Relaxed structures from a DFT study of the intrinsic stacking fault on (111) in a random diamond-cubic Si0.667Ge0.333 alloy

They can include metastable forms and reference structures, such as a clean host or a free molecule. Learned potentials proposed many of the starting structures, and made any amorphous part.

The alloy (Ge48Si96), relaxed in r2SCAN:
144
Lattice="11.6964 -6.7529 0 0 13.5058 0 -1.9494 1.1255 19.1392" pbc="T T T"
Si 5.824 -1.146 0.379
Si 9.749 -1.114 0.425
Si 0.042 2.259 0.424
Ge 3.907 2.263 0.393
Si 7.775 2.259 0.416
Si 1.98 5.606 0.37
Si 5.849 5.626 0.372
Ge 9.737 5.667 0.404
Si 0.024 9.004 0.39
Si 3.888 8.992 0.416
Ge 7.756 8.991 0.436
Ge 1.947 12.373 0.393
Si 9.723 -1.153 2.806
Ge 5.878 -1.143 2.79
Si 0 2.243 2.809
Si 7.819 2.234 2.796
Si 3.873 2.267 2.81
Ge 1.946 5.587 2.78
Si 9.74 5.645 2.821
Ge 5.895 5.652 2.79
Ge -0.009 9.033 2.794
Si 3.903 9.045 2.799
Si 1.912 12.377 2.813
Si 7.808 8.993 2.856
Si 9.752 -3.388 3.605
Ge 3.872 0.008 3.578
Si 7.83 0.003 3.6
Si 1.939 3.341 3.618
Ge 5.854 3.353 3.625
Si 9.716 3.41 3.577
Ge -0.033 6.734 3.635
Ge 3.897 6.789 3.627
Si 7.841 6.771 3.64
Si 1.963 10.149 3.577
Si 5.862 10.101 3.612
Si -0.018 13.505 3.57
Si 5.89 -3.38 5.969
Si 9.756 -3.384 5.98
Ge 3.916 0.021 6.005
Si 7.841 -0.023 5.963
Si 1.95 3.421 5.978
Si 5.852 3.428 6.02
Ge 9.723 3.369 5.98
Si -0.001 6.728 6.037
Si 3.878 6.745 6.022
Si 7.815 6.747 6.005
Ge 1.923 10.089 5.97
Ge -0.046 13.502 5.968
Si 9.714 -5.607 6.806
Si 7.818 -2.26 6.753
Si 9.752 1.095 6.756
Ge 1.927 1.169 6.786
Ge 5.92 1.162 6.799
Si -0.003 4.485 6.776
Si 3.893 4.513 6.784
Si 7.781 4.529 6.807
Si 1.94 7.833 6.807
Ge 5.851 7.874 6.807
Si -0.011 11.248 6.777
Ge 3.926 11.223 6.776
Si 7.803 -2.298 9.12
Ge 9.709 1.135 9.147
Si 0.033 4.474 9.138
Si 9.732 -5.615 9.181
Ge 1.918 1.129 9.217
Si 5.889 1.155 9.189
Si 3.906 4.543 9.15
Si 7.783 4.524 9.173
Si 1.978 7.843 9.171
Si 5.861 7.871 9.215
Ge 3.883 11.219 9.204
Ge -0.01 11.283 9.173
Ge 9.753 -1.174 9.933
Si 1.95 5.609 9.934
Si 1.949 -1.125 10.003
Ge 5.887 -1.115 9.952
Si -0.041 2.274 9.987
Ge 3.926 2.288 9.962
Si 7.781 2.299 9.985
Si 5.844 5.63 9.962
Si 9.71 5.65 9.963
Si 3.906 8.947 9.984
Ge 0.024 8.978 9.989
Si 7.795 9.004 9.962
Si 7.809 -4.477 12.328
Si -0.021 2.286 12.347
Si 7.797 2.273 12.349
Ge 1.918 5.617 12.343
Si 5.854 5.591 12.325
Si 9.748 5.597 12.32
Si 3.924 8.995 12.336
Si 1.968 -1.115 12.352
Ge 5.85 -1.122 12.392
Ge 9.739 -1.129 12.38
Ge 3.897 2.266 12.404
Si -0.023 8.991 12.385
Ge -0.007 0.009 13.11
Si 7.796 0.046 13.129
Si 9.741 3.374 13.138
Ge 7.802 6.752 13.104
Ge 1.958 10.123 13.146
Si 5.858 10.097 13.114
Si 9.74 -3.399 13.167
Si 3.875 -0.006 13.175
Si 1.909 3.37 13.185
Si 5.876 3.39 13.17
Ge 3.931 6.745 13.162
Si -0.01 6.774 13.176
Si 9.786 -3.394 15.524
Si 3.888 0.041 15.533
Ge 7.794 0.048 15.512
Si 5.845 3.391 15.531
Si 9.724 3.359 15.506
Si -0.019 6.735 15.533
Si 1.946 10.12 15.537
Ge 5.837 10.079 15.51
Ge 0.008 0.037 15.558
Si 1.95 3.396 15.553
Si 3.918 6.719 15.562
Ge 7.804 6.743 15.557
Ge 7.829 -2.263 16.311
Si 9.767 1.14 16.307
Si 1.976 1.166 16.349
Si 5.822 1.158 16.303
Si 0 4.5 16.328
Si 3.907 4.494 16.335
Si 7.797 4.461 16.311
Ge 1.952 7.862 16.347
Ge -0.015 11.225 16.343
Si 9.747 -5.592 16.364
Ge 3.872 -2.226 16.351
Si 5.824 7.841 16.359
Si 9.751 -5.581 18.736
Si 1.971 1.119 18.728
Ge 5.834 1.123 18.723
Ge 9.764 1.122 18.727
Si -0.008 4.512 18.712
Si 3.923 4.519 18.725
Ge 7.802 4.476 18.723
Si 5.808 7.873 18.725
Ge 7.819 -2.246 18.767
Si 1.958 7.875 18.77
Si 0.002 11.219 18.758
Si 3.852 11.258 18.765

The alloy (Ge48Si96), relaxed in r2SCAN:
144
Lattice="11.6964 -6.7529 0 0 13.5058 0 0 -2.251 19.1398" pbc="T T T"
Si 7.776 -4.522 0.38
Si 1.952 -1.103 0.401
Ge 5.812 -1.126 0.415
Si 9.756 -1.13 0.418
Si 0.043 2.239 0.426
Si 3.898 2.25 0.352
Si 7.765 2.28 0.382
Si 1.982 5.584 0.37
Si 5.845 5.617 0.405
Ge 9.744 5.678 0.423
Ge 0.018 9.018 0.432
Ge 3.89 8.984 0.414
Ge 7.828 -4.524 2.792
Si 11.684 -4.536 2.808
Si 1.941 -1.132 2.796
Si 5.816 -1.11 2.823
Si 9.774 -1.142 2.797
Ge 3.893 2.218 2.769
Ge 7.836 2.285 2.793
Si 11.69 2.263 2.838
Ge 1.942 5.649 2.78
Si 9.764 5.627 2.847
Si 5.855 5.667 2.791
Si 3.858 8.995 2.828
Ge 5.822 -3.372 3.584
Si 9.785 -3.376 3.594
Si 0.007 -0.012 3.614
Si 3.88 -0.031 3.611
Ge 7.803 -0.02 3.618
Si 11.672 0.027 3.582
Ge 1.92 3.358 3.641
Ge 5.84 3.417 3.629
Si 9.788 3.401 3.632
Si 7.813 6.721 3.611
Si 3.912 6.765 3.575
Si 1.93 10.132 3.574
Ge 5.867 -3.357 6.009
Si 9.792 -3.4 5.96
Si 0.008 -0.007 5.986
Si 3.894 0.049 5.973
Ge 11.676 -0.011 5.983
Si 7.802 0.054 6.014
Si 1.948 3.353 6.042
Si 5.823 3.371 6.024
Si 9.763 3.375 6
Ge 3.872 6.709 5.969
Si 7.839 6.748 5.967
Ge 1.904 10.13 5.971
Si 9.765 -5.635 6.753
Ge 3.877 -2.203 6.786
Ge 7.871 -2.212 6.796
Si 1.944 1.112 6.78
Si 5.841 1.138 6.779
Si 9.731 1.155 6.8
Si 0.005 4.471 6.761
Si 3.887 4.458 6.814
Ge 7.798 4.498 6.808
Si 11.662 4.523 6.808
Ge 5.874 7.845 6.775
Si 1.94 7.874 6.777
Si 9.75 -5.673 9.12
Si 1.982 1.1 9.139
Si 5.855 1.167 9.147
Ge 3.868 -2.245 9.216
Si 7.84 -2.22 9.188
Ge 11.659 -2.242 9.153
Si 9.732 1.148 9.167
Si 3.927 4.467 9.176
Si 7.81 4.495 9.216
Si 11.68 4.514 9.181
Ge 5.832 7.842 9.204
Ge 1.94 7.908 9.174
Ge 0.005 2.2 9.935
Si 3.901 2.231 9.933
Ge 7.836 -4.492 9.953
Si 1.909 -1.103 9.983
Ge 5.877 -1.089 9.961
Si 9.731 -1.076 9.985
Si 7.794 2.252 9.958
Si 11.658 2.272 9.96
Ge 1.974 5.602 9.994
Si 5.856 5.57 9.988
Si 9.744 5.627 9.961
Si 3.9 9.004 10.003
Si 1.929 -1.091 12.343
Ge 3.87 2.239 12.342
Si 7.806 2.213 12.322
Si 5.874 5.618 12.34
Si 9.76 5.652 12.327
Si -0.001 8.971 12.318
Ge 7.799 -4.501 12.393
Ge 11.689 -4.51 12.381
Ge 5.848 -1.113 12.403
Si 9.748 -1.103 12.351
Si 1.928 5.613 12.39
Si 3.919 9.013 12.353
Si 9.745 -3.331 13.128
Si 11.692 -0.002 13.141
Ge 9.752 3.377 13.103
Si 7.809 6.718 13.115
Ge 1.941 10.139 13.099
Si 11.691 -6.778 13.171
Si 5.825 -3.382 13.179
Si 3.859 -0.007 13.18
Si 7.825 0.014 13.171
Si 1.939 3.393 13.174
Ge 5.883 3.367 13.16
Ge 3.907 6.747 13.156
Si 5.837 -3.333 15.538
Ge 9.744 -3.329 15.511
Si 0.042 -0.023 15.53
Si 3.897 0.02 15.546
Si 7.792 0.017 15.532
Si 11.675 -0.013 15.51
Si 1.93 3.354 15.531
Ge 7.789 6.699 15.51
Ge 1.954 10.169 15.542
Si 5.87 3.342 15.558
Ge 9.754 3.371 15.556
Si 3.896 6.745 15.551
Ge 9.781 -5.641 16.308
Si 3.917 -2.21 16.341
Si 7.773 -2.217 16.304
Si 1.95 1.121 16.336
Si 5.849 1.119 16.334
Si 9.746 1.09 16.303
Si 0.023 4.517 16.301
Ge 3.903 4.478 16.34
Ge 1.933 7.861 16.346
Si 7.772 4.46 16.369
Ge 5.829 7.905 16.354
Si 0.003 11.284 16.372
Si 3.871 -2.231 18.719
Ge 7.812 -2.232 18.723
Si 1.956 1.108 18.727
Si 5.834 1.13 18.726
Ge 9.722 1.131 18.709
Ge 0.026 4.471 18.715
Si 7.756 4.51 18.741
Si 0.027 11.281 18.75
Ge 9.759 -5.648 18.764
Si 3.903 4.46 18.757
Si 1.954 7.917 18.758
Si 5.857 7.864 18.766

The alloy (Ge48Si96), relaxed in r2SCAN:
144
Lattice="11.6964 -6.7529 0 0 13.5058 0 1.9494 1.1255 19.1396" pbc="T T T"
Ge 11.735 -4.509 0.436
Ge 5.804 -1.153 0.414
Si 9.763 -1.119 0.38
Si 3.903 2.265 0.398
Ge 7.768 2.293 0.415
Si 11.733 2.254 0.433
Si 1.987 5.601 0.42
Si 5.844 5.624 0.364
Si 9.747 5.677 0.372
Si 3.889 8.976 0.375
Si 7.757 8.984 0.417
Ge 1.939 12.377 0.393
Si 5.803 -1.131 2.826
Ge 9.783 -1.137 2.789
Si 3.89 2.244 2.794
Si 11.728 2.231 2.809
Si 7.765 2.272 2.822
Si 1.93 5.588 2.805
Ge 5.843 5.589 2.778
Ge 9.795 5.663 2.788
Ge 3.887 9.029 2.787
Si 7.798 9.044 2.797
Si 1.943 12.393 2.815
Si 11.721 -4.509 2.855
Si 9.765 -3.405 3.599
Si 3.875 0.003 3.569
Ge 7.771 0.008 3.575
Si 11.737 -0.001 3.604
Si 5.828 3.343 3.616
Si 1.959 3.364 3.619
Ge 9.755 3.358 3.616
Ge 3.865 6.731 3.637
Ge 7.794 6.791 3.629
Si 11.745 6.774 3.637
Si 5.858 10.145 3.578
Si 1.924 10.163 3.585
Si 9.789 -3.381 5.959
Ge 3.849 -0.001 5.968
Ge 7.815 0.02 6.002
Si 11.743 -0.025 5.966
Si 1.959 3.369 5.99
Si 5.842 3.423 5.977
Si 9.751 3.431 6.014
Si 3.896 6.728 6.039
Si 7.775 6.745 6.023
Si 11.715 6.748 6.003
Ge 1.927 10.123 5.986
Ge 5.819 10.087 5.971
Ge 7.824 -2.285 6.771
Si 11.713 -2.261 6.755
Si 1.914 1.145 6.81
Ge 5.824 1.17 6.785
Ge 9.818 1.163 6.794
Si 3.893 4.488 6.783
Si 7.789 4.512 6.78
Si 11.679 4.529 6.806
Si 1.954 7.849 6.761
Si 5.836 7.832 6.808
Ge 9.749 7.874 6.804
Si 3.887 11.251 6.779
Si 11.699 -2.299 9.122
Si 3.931 4.476 9.143
Si 7.803 4.542 9.146
Ge 7.782 -2.288 9.201
Si 1.933 1.137 9.183
Ge 5.817 1.129 9.216
Si 9.788 1.156 9.186
Si 11.68 4.524 9.172
Si 5.875 7.843 9.17
Ge 1.911 7.888 9.152
Si 9.76 7.871 9.214
Ge 3.888 11.284 9.176
Ge 1.954 5.578 9.935
Si 5.851 5.61 9.933
Si 11.695 -4.502 9.963
Si 5.85 -1.125 10.003
Ge 9.786 -1.114 9.953
Si 3.858 2.273 9.985
Ge 7.827 2.288 9.962
Si 11.68 2.3 9.986
Si 9.742 5.629 9.959
Si 7.806 8.947 9.981
Ge 3.924 8.979 9.991
Si 1.912 12.402 9.964
Si 11.712 -4.477 12.329
Si 3.878 2.285 12.345
Ge 5.822 5.619 12.342
Si 9.753 5.591 12.323
Si 7.823 8.995 12.333
Si 1.951 12.35 12.321
Si 5.87 -1.116 12.352
Ge 9.751 -1.121 12.395
Ge 7.8 2.266 12.406
Si 11.697 2.274 12.351
Ge 1.943 5.623 12.381
Si 3.878 8.991 12.387
Si 9.757 -3.412 13.109
Ge 3.894 0.008 13.107
Si 11.697 0.048 13.132
Ge 11.698 6.751 13.101
Si 1.944 10.127 13.136
Ge 5.857 10.122 13.15
Si 7.774 -0.006 13.179
Si 1.946 3.355 13.174
Si 5.807 3.37 13.175
Si 9.777 3.393 13.177
Ge 7.832 6.747 13.164
Si 3.889 6.771 13.173
Ge 9.734 -3.432 15.501
Si 7.783 0.042 15.538
Ge 11.696 0.049 15.517
Si 1.992 3.359 15.535
Si 5.844 3.398 15.538
Si 9.745 3.394 15.542
Si 3.88 6.731 15.53
Si 1.927 10.113 15.503
Si 5.843 10.118 15.543
Ge 3.907 0.036 15.554
Si 7.817 6.721 15.565
Ge 11.699 6.742 15.552
Ge 11.722 -2.268 16.303
Ge 7.775 -2.229 16.348
Si 5.87 1.174 16.345
Si 9.719 1.158 16.301
Si 3.906 4.503 16.34
Si 7.793 4.493 16.325
Si 11.704 4.464 16.318
Si 1.979 7.896 16.307
Ge 5.846 7.856 16.346
Ge 3.88 11.227 16.345
Si 1.947 1.154 16.356
Si 9.724 7.841 16.372
Si 1.93 1.13 18.723
Ge 9.751 1.12 18.716
Si 5.838 1.165 18.723
Si 3.931 4.513 18.731
Si 7.761 4.524 18.709
Ge 11.74 4.529 18.733
Ge 1.986 7.878 18.726
Si 9.732 7.879 18.75
Ge 11.669 -2.255 18.755
Si 5.85 7.864 18.769
Si 3.908 11.22 18.76
Si 7.774 11.211 18.76

The alloy (Ge48Si96), relaxed in r2SCAN:
144
Lattice="11.6964 -6.7529 0 0 13.5058 0 0 -2.251 19.1391" pbc="T T T"
Si 3.887 4.51 0.328
Ge 9.747 -5.671 0.408
Si 7.788 -2.264 0.363
Ge 3.9 -2.24 0.383
Si 1.948 1.14 0.384
Si 9.751 1.121 0.407
Ge 5.806 1.158 0.392
Si 0.036 4.497 0.402
Si 7.758 4.509 0.356
Si 1.985 7.883 0.363
Si 5.85 7.86 0.392
Ge 0.024 11.264 0.395
Ge 3.887 4.515 2.742
Si 9.765 -5.64 2.826
Ge 7.827 -2.264 2.769
Si 3.859 -2.222 2.803
Si 11.672 -2.244 2.781
Si 1.935 1.094 2.776
Si 5.81 1.112 2.801
Si 9.774 1.151 2.781
Ge 7.842 4.508 2.778
Si 5.859 7.843 2.775
Ge 1.95 7.892 2.771
Si 0.004 11.269 2.814
Ge 5.813 -3.392 3.558
Si 9.778 -3.403 3.587
Si 0.004 -0.011 3.605
Si 3.88 0.007 3.593
Ge 7.803 0.041 3.604
Si 11.676 -0.01 3.56
Ge 1.915 3.356 3.61
Ge 5.848 3.358 3.62
Si 9.8 3.369 3.602
Si 3.916 6.759 3.56
Si 7.814 6.776 3.597
Si 1.934 10.164 3.566
Ge 5.864 -3.361 6.001
Si 9.792 -3.402 5.969
Si 0.007 -0.006 5.995
Ge 11.674 -0.013 5.981
Si 3.894 0.053 5.977
Si 7.799 0.06 6.019
Si 1.947 3.352 6.034
Si 5.825 3.365 6.031
Si 9.766 3.37 5.991
Ge 3.875 6.708 5.969
Si 7.841 6.753 5.971
Ge 1.904 10.127 5.976
Si 9.765 -5.635 6.771
Ge 3.878 -2.202 6.789
Ge 7.868 -2.211 6.795
Si 1.944 1.114 6.787
Si 5.839 1.136 6.798
Si 9.731 1.154 6.806
Si 0.006 4.469 6.765
Si 3.887 4.454 6.812
Ge 7.801 4.496 6.804
Si 11.66 4.521 6.812
Ge 5.874 7.845 6.786
Si 1.94 7.87 6.78
Si 9.751 -5.673 9.135
Si 1.981 1.102 9.146
Ge 3.87 -2.244 9.219
Si 7.837 -2.219 9.189
Ge 11.66 -2.244 9.157
Si 9.733 1.148 9.172
Si 5.854 1.165 9.162
Si 3.926 4.466 9.175
Si 7.812 4.495 9.215
Si 11.678 4.513 9.185
Ge 5.832 7.843 9.212
Ge 1.939 7.906 9.178
Ge 0.006 2.203 9.945
Si 3.899 2.235 9.942
Ge 7.835 -4.488 9.961
Si 1.908 -1.102 9.986
Ge 5.877 -1.089 9.972
Si 9.731 -1.076 9.985
Si 7.795 2.254 9.963
Si 11.659 2.273 9.967
Ge 1.974 5.602 9.998
Si 5.857 5.57 9.986
Si 9.744 5.627 9.969
Si 3.899 9.007 10.006
Si 1.929 -1.091 12.346
Si 9.746 -1.103 12.35
Si 7.807 2.215 12.327
Si 5.876 5.618 12.337
Si 9.76 5.65 12.335
Si 0 8.973 12.324
Ge 7.799 -4.498 12.402
Ge 11.689 -4.507 12.39
Ge 5.847 -1.112 12.413
Ge 3.869 2.243 12.351
Si 1.928 5.615 12.394
Si 3.919 9.016 12.355
Si 9.746 -3.328 13.134
Si 11.69 -0.003 13.141
Ge 9.752 3.374 13.114
Si 7.808 6.717 13.12
Ge 1.942 10.137 13.108
Si 11.692 -6.779 13.173
Si 5.823 -3.383 13.19
Si 3.856 -0.006 13.185
Si 7.826 0.014 13.173
Si 1.939 3.395 13.186
Ge 5.884 3.369 13.165
Ge 3.911 6.748 13.151
Ge 9.744 -3.329 15.517
Si 0.042 -0.024 15.532
Si 7.792 0.015 15.534
Si 11.673 -0.019 15.509
Si 1.931 3.356 15.544
Si 3.899 6.746 15.543
Ge 7.787 6.698 15.515
Si 5.834 -3.336 15.551
Si 3.893 0.022 15.552
Si 5.869 3.344 15.564
Ge 9.752 3.364 15.569
Ge 1.956 10.165 15.554
Ge 9.781 -5.642 16.3
Si 3.915 -2.205 16.346
Si 7.772 -2.216 16.305
Si 1.948 1.123 16.343
Si 5.849 1.119 16.328
Si 9.747 1.081 16.312
Si 0.022 4.516 16.311
Ge 3.903 4.488 16.338
Ge 1.933 7.852 16.338
Si 7.773 4.461 16.372
Ge 5.828 7.9 16.361
Si 0.003 11.282 16.366
Ge 9.765 -5.615 18.735
Ge 7.8 -2.255 18.706
Si 3.865 -2.226 18.703
Si 1.95 1.125 18.717
Ge 9.718 1.113 18.705
Si 5.828 1.16 18.696
Ge 0.018 4.509 18.714
Si 3.908 4.506 18.739
Si 7.768 4.483 18.727
Si 1.96 7.847 18.731
Si 0.033 11.273 18.719
Si 5.868 7.851 18.759

The alloy (Ge48Si96), relaxed in r2SCAN:
144
Lattice="11.6964 -6.7529 0 0 13.5058 0 1.9494 1.1255 19.1387" pbc="T T T"
Si 3.888 4.509 0.345
Si 7.749 4.509 0.343
Si 7.782 -2.275 0.365
Si 1.946 1.147 0.38
Si 9.761 1.113 0.406
Ge 5.806 1.166 0.394
Si 0.044 4.495 0.406
Ge 11.729 4.517 0.391
Ge 9.75 7.835 0.411
Si 1.982 7.884 0.376
Si 5.845 7.869 0.386
Ge 3.906 11.262 0.376
Ge 7.797 -2.295 2.774
Si 11.714 -2.266 2.789
Si 1.939 1.124 2.773
Si 5.807 1.139 2.808
Si 9.782 1.107 2.776
Ge 3.885 4.463 2.769
Ge 7.771 4.487 2.757
Si 11.731 4.543 2.806
Ge 1.92 7.905 2.786
Si 5.845 7.91 2.763
Si 9.792 7.878 2.828
Si 3.89 11.274 2.795
Si 9.788 -3.394 3.583
Si 3.875 0.007 3.554
Ge 7.794 0.024 3.553
Si 11.681 -0.035 3.591
Si 1.926 3.344 3.6
Si 5.836 3.351 3.609
Ge 9.791 3.372 3.596
Ge 3.921 6.763 3.62
Ge 7.798 6.792 3.612
Si 11.72 6.76 3.61
Si 5.805 10.121 3.558
Si 1.951 10.177 3.576
Si 9.797 -3.38 5.961
Ge 3.848 -0.003 5.969
Ge 7.817 0.022 5.998
Si 11.733 -0.03 5.971
Si 1.951 3.365 5.989
Si 5.846 3.425 5.983
Si 9.751 3.429 6.013
Si 3.902 6.731 6.039
Si 7.771 6.744 6.025
Si 11.715 6.749 5.998
Ge 1.929 10.125 5.992
Ge 5.813 10.083 5.97
Ge 7.824 -2.286 6.766
Si 11.714 -2.262 6.772
Si 1.912 1.143 6.815
Ge 5.826 1.17 6.788
Ge 9.817 1.165 6.806
Si 3.891 4.488 6.779
Si 7.792 4.513 6.789
Si 11.677 4.531 6.808
Si 1.953 7.846 6.756
Si 5.837 7.832 6.822
Ge 9.748 7.873 6.808
Si 3.888 11.251 6.793
Si 11.7 -2.3 9.136
Si 3.929 4.476 9.141
Ge 7.781 -2.287 9.199
Si 1.932 1.135 9.187
Ge 5.818 1.128 9.219
Si 9.786 1.156 9.195
Si 7.804 4.542 9.155
Si 11.679 4.525 9.174
Si 5.876 7.843 9.181
Ge 1.911 7.885 9.15
Si 9.76 7.87 9.217
Ge 3.888 11.285 9.187
Ge 1.954 5.578 9.942
Si 5.848 5.608 9.938
Si 11.693 -4.506 9.97
Si 5.851 -1.126 10.007
Ge 9.783 -1.115 9.96
Si 3.857 2.273 9.985
Ge 7.823 2.288 9.969
Si 11.679 2.299 9.986
Si 9.742 5.629 9.966
Si 7.806 8.948 9.985
Ge 3.921 8.977 9.996
Si 1.908 12.4 9.971
Si 11.71 -4.481 12.335
Si 3.878 2.284 12.345
Ge 5.819 5.617 12.348
Si 9.754 5.591 12.331
Si 7.825 8.997 12.337
Si 1.948 12.348 12.328
Si 5.87 -1.115 12.356
Ge 9.747 -1.123 12.401
Ge 7.795 2.265 12.411
Si 11.696 2.273 12.352
Ge 1.942 5.623 12.388
Si 3.875 8.99 12.393
Si 9.76 -3.412 13.119
Ge 3.893 0.008 13.108
Si 11.695 0.048 13.134
Ge 11.701 6.751 13.118
Si 1.942 10.126 13.143
Si 7.773 -0.004 13.188
Si 1.946 3.352 13.172
Si 5.805 3.37 13.183
Si 9.775 3.39 13.176
Ge 7.832 6.749 13.164
Si 3.89 6.772 13.182
Ge 5.859 10.123 13.15
Ge 9.741 -3.429 15.513
Si 7.784 0.045 15.548
Ge 11.695 0.05 15.519
Si 1.994 3.357 15.53
Si 5.842 3.399 15.548
Si 9.743 3.392 15.539
Si 3.883 6.734 15.54
Si 1.927 10.11 15.511
Si 5.848 10.121 15.542
Ge 3.908 0.036 15.555
Si 7.818 6.725 15.565
Ge 11.701 6.742 15.573
Ge 11.732 -2.264 16.304
Ge 7.778 -2.227 16.346
Si 5.866 1.172 16.348
Si 9.721 1.16 16.311
Si 3.9 4.502 16.339
Si 7.795 4.497 16.321
Si 11.697 4.458 16.318
Si 1.975 7.891 16.31
Ge 5.852 7.863 16.347
Ge 3.884 11.227 16.337
Si 1.953 1.155 16.363
Si 9.723 7.842 16.374
Si 7.816 -2.277 18.74
Ge 11.717 -2.238 18.74
Si 1.984 1.148 18.714
Ge 9.75 1.118 18.715
Si 5.815 1.153 18.707
Si 3.904 4.505 18.712
Si 7.771 4.538 18.685
Ge 11.669 4.488 18.714
Ge 1.975 7.88 18.713
Si 9.716 7.864 18.731
Si 3.913 11.221 18.73
Si 5.854 7.881 18.752

The alloy (Ge48Si96), relaxed in r2SCAN:
144
Lattice="11.6964 -6.7529 0 0 13.5058 0 -1.9494 1.1255 19.1389" pbc="T T T"
Si 3.886 4.51 0.334
Si 7.755 4.519 0.345
Ge 3.909 -2.255 0.384
Si 7.782 -2.266 0.374
Si 1.945 1.15 0.376
Si 9.745 1.113 0.411
Ge 5.823 1.161 0.393
Si 0.036 4.491 0.406
Ge 9.739 7.839 0.403
Si 1.983 7.881 0.363
Si 5.853 7.868 0.404
Ge 0.029 11.261 0.382
Ge 7.805 -2.253 2.788
Si 1.912 1.134 2.764
Si 5.872 1.111 2.803
Si 9.721 1.138 2.787
Si -0.006 4.464 2.787
Ge 3.865 4.477 2.75
Ge 7.828 4.533 2.761
Ge 1.942 7.912 2.766
Si 5.893 7.894 2.793
Si 9.749 7.874 2.82
Si 3.898 11.226 2.804
Si 0.006 11.268 2.797
Si 9.769 -3.402 3.598
Ge 3.89 0 3.552
Si 7.803 0.018 3.594
Si 1.913 3.355 3.59
Ge 5.858 3.359 3.618
Si 9.78 3.375 3.556
Ge -0.032 6.729 3.611
Ge 3.931 6.77 3.613
Si 7.816 6.787 3.615
Si 5.836 10.118 3.594
Si 1.939 10.165 3.567
Si -0.012 13.504 3.554
Si 5.889 -3.382 5.969
Si 9.754 -3.384 5.988
Ge 3.915 0.022 6
Si 7.837 -0.02 5.973
Si 1.946 3.423 5.972
Si 5.849 3.432 6.027
Ge 9.73 3.367 5.978
Si -0.004 6.727 6.034
Si 3.881 6.741 6.025
Si 7.811 6.752 6
Ge 1.92 10.09 5.975
Ge -0.042 13.501 5.969
Si 7.814 -2.259 6.761
Si 9.753 1.095 6.764
Ge 1.927 1.172 6.79
Ge 5.915 1.165 6.809
Si -0.005 4.487 6.782
Si 3.888 4.512 6.792
Si 7.783 4.531 6.802
Si 1.939 7.83 6.807
Ge 5.848 7.874 6.817
Si 9.713 7.896 6.808
Si -0.011 11.249 6.791
Ge 3.925 11.224 6.781
Si 7.802 -2.298 9.128
Si 0.033 4.476 9.142
Si 9.732 -5.618 9.183
Ge 1.919 1.13 9.221
Ge 9.711 1.133 9.155
Si 5.886 1.156 9.197
Si 3.903 4.542 9.158
Si 7.785 4.525 9.17
Si 1.978 7.841 9.171
Si 5.862 7.871 9.223
Ge 3.883 11.22 9.209
Ge -0.011 11.284 9.186
Ge 9.754 -1.176 9.94
Si 1.95 5.609 9.94
Si 1.951 -1.124 10.009
Ge 5.888 -1.115 9.961
Si -0.041 2.273 9.986
Ge 3.926 2.288 9.972
Si 7.782 2.3 9.986
Si 5.846 5.627 9.963
Si 9.709 5.649 9.971
Si 3.907 8.947 9.985
Ge 0.027 8.977 9.996
Si 7.798 9.002 9.967
Si 7.813 -4.48 12.332
Si -0.021 2.285 12.346
Si 5.857 5.59 12.327
Si 9.747 5.596 12.329
Si 3.926 8.995 12.336
Si 1.97 -1.114 12.357
Ge 5.85 -1.122 12.401
Ge 9.742 -1.131 12.387
Ge 3.896 2.264 12.413
Si 7.798 2.274 12.35
Ge 1.919 5.618 12.35
Si -0.02 8.991 12.393
Ge -0.007 0.01 13.112
Si 7.798 0.049 13.13
Si 9.74 3.373 13.143
Ge 7.8 6.751 13.116
Si 5.86 10.094 13.115
Si 9.742 -3.4 13.173
Si 3.873 -0.006 13.189
Si 1.906 3.37 13.187
Si 5.875 3.39 13.174
Ge 3.932 6.746 13.163
Si -0.01 6.774 13.186
Ge 1.961 10.125 13.152
Si 9.787 -3.396 15.531
Si 3.882 0.042 15.55
Ge 7.796 0.05 15.513
Si 5.841 3.391 15.535
Si 9.723 3.357 15.512
Si -0.018 6.738 15.546
Si 1.95 10.122 15.543
Ge 5.839 10.077 15.508
Ge 0.007 0.039 15.559
Si 1.942 3.397 15.554
Si 3.918 6.722 15.562
Ge 7.8 6.741 15.571
Ge 7.829 -2.262 16.301
Si 9.767 1.139 16.316
Si 5.823 1.157 16.3
Si -0.002 4.503 16.337
Si 3.898 4.496 16.327
Si 7.795 4.456 16.313
Ge 1.957 7.865 16.347
Ge -0.014 11.228 16.335
Si 9.748 -5.598 16.365
Ge 3.882 -2.229 16.353
Si 1.968 1.171 16.359
Si 5.821 7.841 16.367
Si 9.777 -5.607 18.718
Ge 7.811 -2.235 18.738
Si 1.922 1.149 18.721
Ge 5.853 1.115 18.698
Ge 9.763 1.128 18.722
Si 0 4.507 18.707
Si 3.878 4.539 18.695
Ge 7.766 4.486 18.707
Si 5.814 7.867 18.72
Si 0.015 11.218 18.726
Si 3.923 11.225 18.749
Si 1.962 7.883 18.752
